Relaxed crystal structures

Cs3AuS2 (R-3c), relaxed in r2SCAN:
{"group": "R-3c", "cell": {"a": 9.527, "c": 18.619}, "sites": [["Cs", "18e", 0.2826, 0, 0.25], ["Au", "6b", 0, 0, 0], ["S", "12c", 0, 0, 0.1246]]}

Cs2Au2SeS (Amm2), relaxed in r2SCAN:
{"group": "Amm2", "cell": {"a": 6.916, "b": 7.147, "c": 8.598}, "sites": [["Cs", "2a", 0, 0, 0.627], ["Cs", "2b", 0.5, 0, 0.371], ["Au", "4c", 0.243, 0, 0.0053], ["S", "2a", 0, 0, 0.1911], ["Se", "2b", 0.5, 0, 0.8112]]}

Cs6AuO2Br (P-6m2), relaxed in r2SCAN:
{"group": "P-6m2", "cell": {"a": 7.851, "c": 7.085}, "sites": [["Cs", "3j", 0.1595, 0.8405, 0], ["Cs", "3k", 0.8404, 0.1596, 0.5], ["Au", "1d", "1/3", "2/3", 0.5], ["Br", "1e", "2/3", "1/3", 0], ["O", "2g", 0, 0, 0.25]]}

Cs6AuO2I (P-6m2), relaxed in r2SCAN:
{"group": "P-6m2", "cell": {"a": 8.01, "c": 7.133}, "sites": [["Cs", "3j", 0.157, 0.843, 0], ["Cs", "3k", 0.8433, 0.1567, 0.5], ["Au", "1d", "1/3", "2/3", 0.5], ["I", "1e", "2/3", "1/3", 0], ["O", "2g", 0, 0, 0.2496]]}

Cs6AuO2Cl (P-6m2), relaxed in r2SCAN:
{"group": "P-6m2", "cell": {"a": 7.78, "c": 7.063}, "sites": [["Cs", "3j", 0.1605, 0.8395, 0], ["Cs", "3k", 0.8391, 0.1609, 0.5], ["Au", "1d", "1/3", "2/3", 0.5], ["Cl", "1e", "2/3", "1/3", 0], ["O", "2g", 0, 0, 0.2502]]}
